Relaxed structures from a DFT study of SiH4 adsorbed on bare Au(111)

They can include metastable forms and reference structures, such as a clean host or a free molecule. Learned potentials proposed many of the starting structures, and made any amorphous part.

A slab (Au64H4Si), relaxed in r2SCAN+rVV10 with the first 32 atoms held:
69
Lattice="11.5975 0 0 -5.7987 10.0437 0 0 0 24" pbc="T T F"
Au 0 1.674 5
Au 2.899 1.674 5
Au 5.799 1.674 5
Au 8.698 1.674 5
Au -1.45 4.185 5
Au 1.45 4.185 5
Au 4.349 4.185 5
Au 7.248 4.185 5
Au -2.899 6.696 5
Au 0 6.696 5
Au 2.899 6.696 5
Au 5.799 6.696 5
Au -4.349 9.207 5
Au -1.45 9.207 5
Au 1.45 9.207 5
Au 4.349 9.207 5
Au 1.45 0.837 7.367
Au 4.349 0.837 7.367
Au 7.248 0.837 7.367
Au 10.148 0.837 7.367
Au 0 3.348 7.367
Au 2.899 3.348 7.367
Au 5.799 3.348 7.367
Au 8.698 3.348 7.367
Au -1.45 5.859 7.367
Au 1.45 5.859 7.367
Au 4.349 5.859 7.367
Au 7.248 5.859 7.367
Au -2.899 8.37 7.367
Au 0 8.37 7.367
Au 2.899 8.37 7.367
Au 5.799 8.37 7.367
Au 2.841 0.034 9.716
Au 5.743 0.034 9.716
Au 8.642 0.032 9.717
Au 11.54 0.032 9.716
Au 1.393 2.543 9.716
Au 4.292 2.544 9.718
Au 7.191 2.543 9.716
Au 10.091 2.542 9.717
Au -0.058 5.055 9.721
Au 2.843 5.055 9.716
Au 5.74 5.055 9.716
Au 8.641 5.056 9.722
Au -1.507 7.565 9.723
Au 1.394 7.566 9.717
Au 4.292 7.566 9.716
Au 7.19 7.567 9.718
Au -0.081 1.719 12.104
Au 2.816 1.723 12.105
Au 5.715 1.722 12.103
Au 8.614 1.719 12.102
Au -1.533 4.222 12.098
Au 1.372 4.23 12.1
Au 4.265 4.233 12.105
Au 7.159 4.229 12.098
Au -0.073 6.749 12.098
Au 2.82 6.743 12.104
Au 5.71 6.744 12.104
Au -2.994 6.75 12.1
Au -4.435 9.259 12.104
Au -1.533 9.262 12.098
Au 1.369 9.258 12.102
Au 4.266 9.254 12.104
H -1.562 4.521 14.814
H -2.77 6.622 14.763
H -0.347 6.62 14.806
Si -1.567 5.927 15.302
H -1.593 5.949 16.787

A slab (Au64H4Si), relaxed in r2SCAN+rVV10 with the first 32 atoms held:
69
Lattice="11.5975 0 0 -5.7987 10.0437 0 0 0 24" pbc="T T F"
Au 0 1.674 5
Au 2.899 1.674 5
Au 5.799 1.674 5
Au 8.698 1.674 5
Au -1.45 4.185 5
Au 1.45 4.185 5
Au 4.349 4.185 5
Au 7.248 4.185 5
Au -2.899 6.696 5
Au 0 6.696 5
Au 2.899 6.696 5
Au 5.799 6.696 5
Au -4.349 9.207 5
Au -1.45 9.207 5
Au 1.45 9.207 5
Au 4.349 9.207 5
Au 1.45 0.837 7.367
Au 4.349 0.837 7.367
Au 7.248 0.837 7.367
Au 10.148 0.837 7.367
Au 0 3.348 7.367
Au 2.899 3.348 7.367
Au 5.799 3.348 7.367
Au 8.698 3.348 7.367
Au -1.45 5.859 7.367
Au 1.45 5.859 7.367
Au 4.349 5.859 7.367
Au 7.248 5.859 7.367
Au -2.899 8.37 7.367
Au 0 8.37 7.367
Au 2.899 8.37 7.367
Au 5.799 8.37 7.367
Au 2.841 0.034 9.716
Au 5.741 0.034 9.718
Au 8.641 0.033 9.718
Au 11.542 0.034 9.716
Au 1.393 2.542 9.715
Au 4.292 2.544 9.716
Au 7.191 2.545 9.718
Au 10.091 2.544 9.717
Au -0.057 5.054 9.718
Au 2.843 5.054 9.718
Au 5.742 5.055 9.718
Au 8.64 5.055 9.718
Au -1.508 7.566 9.718
Au 1.392 7.566 9.727
Au 4.292 7.566 9.718
Au 7.191 7.566 9.716
Au -0.082 1.721 12.103
Au 2.816 1.721 12.104
Au 5.713 1.727 12.104
Au 8.616 1.726 12.103
Au -1.536 4.229 12.103
Au 1.367 4.228 12.097
Au 4.268 4.229 12.104
Au 7.164 4.233 12.105
Au -2.988 6.744 12.104
Au -0.096 6.738 12.099
Au 2.827 6.738 12.099
Au 5.72 6.744 12.104
Au -4.432 9.255 12.104
Au -1.538 9.258 12.099
Au 1.365 9.268 12.098
Au 4.27 9.257 12.098
H 0.169 6.861 14.779
H 2.592 6.86 14.777
H 1.381 8.96 14.8
Si 1.381 7.556 15.293
H 1.381 7.541 16.779

A slab (Au64H4Si), relaxed in rev-vdW-DF2 with the first 32 atoms held:
69
Lattice="11.688 0 0 -5.844 10.1221 0 0 0 24.1872" pbc="T T F"
Au 0 1.687 5.039
Au 2.922 1.687 5.039
Au 5.844 1.687 5.039
Au 8.766 1.687 5.039
Au -1.461 4.218 5.039
Au 1.461 4.218 5.039
Au 4.383 4.218 5.039
Au 7.305 4.218 5.039
Au -2.922 6.748 5.039
Au 0 6.748 5.039
Au 2.922 6.748 5.039
Au 5.844 6.748 5.039
Au -4.383 9.279 5.039
Au -1.461 9.279 5.039
Au 1.461 9.279 5.039
Au 4.383 9.279 5.039
Au 1.461 0.844 7.424
Au 4.383 0.844 7.424
Au 7.304 0.844 7.424
Au 10.227 0.844 7.424
Au 0 3.374 7.424
Au 2.922 3.374 7.424
Au 5.844 3.374 7.424
Au 8.766 3.374 7.424
Au -1.461 5.905 7.424
Au 1.461 5.905 7.424
Au 4.383 5.905 7.424
Au 7.304 5.905 7.424
Au -2.922 8.435 7.424
Au 0 8.435 7.424
Au 2.922 8.435 7.424
Au 5.844 8.435 7.424
Au 2.865 0.033 9.792
Au 5.787 0.033 9.794
Au 8.71 0.033 9.793
Au 11.632 0.031 9.792
Au 1.405 2.562 9.793
Au 4.327 2.563 9.793
Au 7.248 2.563 9.794
Au 10.17 2.562 9.793
Au -0.057 5.094 9.8
Au 2.866 5.094 9.793
Au 5.788 5.094 9.792
Au 8.708 5.094 9.793
Au -1.518 7.625 9.793
Au 1.405 7.625 9.793
Au 4.328 7.625 9.792
Au 7.248 7.625 9.792
Au -0.081 1.731 12.191
Au 2.842 1.731 12.197
Au 5.762 1.734 12.197
Au 8.682 1.732 12.196
Au -1.552 4.26 12.191
Au 1.387 4.26 12.191
Au 4.305 4.264 12.197
Au 7.22 4.265 12.197
Au -3.007 6.797 12.192
Au -0.082 6.805 12.191
Au 2.844 6.797 12.191
Au 5.763 6.796 12.197
Au -4.465 9.325 12.197
Au -1.544 9.329 12.197
Au 1.381 9.329 12.196
Au 4.302 9.325 12.196
H -1.278 4.391 15.023
H 1.156 4.392 14.998
H -0.06 6.5 15.025
Si -0.056 5.091 15.525
H -0.042 5.081 17.017

A slab (Au64H4Si), relaxed in vdW-DF2 with the first 32 atoms held:
69
Lattice="12.3119 0 0 -6.1559 10.6624 0 0 0 25.4784" pbc="T T F"
Au 0 1.777 5.308
Au 3.078 1.777 5.308
Au 6.156 1.777 5.308
Au 9.234 1.777 5.308
Au -1.539 4.443 5.308
Au 1.539 4.443 5.308
Au 4.617 4.443 5.308
Au 7.694 4.443 5.308
Au -3.078 7.109 5.308
Au 0 7.109 5.308
Au 3.078 7.109 5.308
Au 6.156 7.109 5.308
Au -4.617 9.774 5.308
Au -1.539 9.774 5.308
Au 1.539 9.774 5.308
Au 4.617 9.774 5.308
Au 1.539 0.889 7.821
Au 4.617 0.889 7.821
Au 7.694 0.889 7.821
Au 10.773 0.889 7.821
Au 0 3.554 7.821
Au 3.078 3.554 7.821
Au 6.156 3.554 7.821
Au 9.234 3.554 7.821
Au -1.539 6.22 7.821
Au 1.539 6.22 7.821
Au 4.617 6.22 7.821
Au 7.694 6.22 7.821
Au -3.078 8.886 7.821
Au 0 8.886 7.821
Au 3.078 8.886 7.821
Au 6.156 8.886 7.821
Au 3.018 0.035 10.312
Au 6.095 0.036 10.313
Au 9.174 0.035 10.312
Au 12.252 0.032 10.312
Au 1.48 2.696 10.309
Au 4.557 2.7 10.312
Au 7.633 2.7 10.313
Au 10.712 2.697 10.309
Au -0.061 5.366 10.314
Au 3.022 5.367 10.309
Au 6.095 5.366 10.312
Au 9.169 5.368 10.309
Au -1.603 8.035 10.309
Au 1.482 8.034 10.309
Au 4.559 8.033 10.312
Au 7.632 8.033 10.312
Au -1.644 4.491 12.844
Au 1.458 4.49 12.844
Au -0.094 7.175 12.844
Au -0.093 1.83 12.859
Au 2.987 1.827 12.868
Au 6.061 1.832 12.866
Au 9.138 1.829 12.864
Au 4.528 4.497 12.868
Au 7.596 4.498 12.867
Au -3.173 7.163 12.862
Au 2.986 7.163 12.859
Au 6.063 7.163 12.868
Au -4.711 9.827 12.868
Au -1.636 9.832 12.867
Au 1.447 9.832 12.864
Au 4.525 9.827 12.865
H -1.294 4.687 16.021
H 1.119 4.686 16.024
H -0.086 6.777 16.021
Si -0.088 5.383 16.525
H -0.09 5.384 18.005
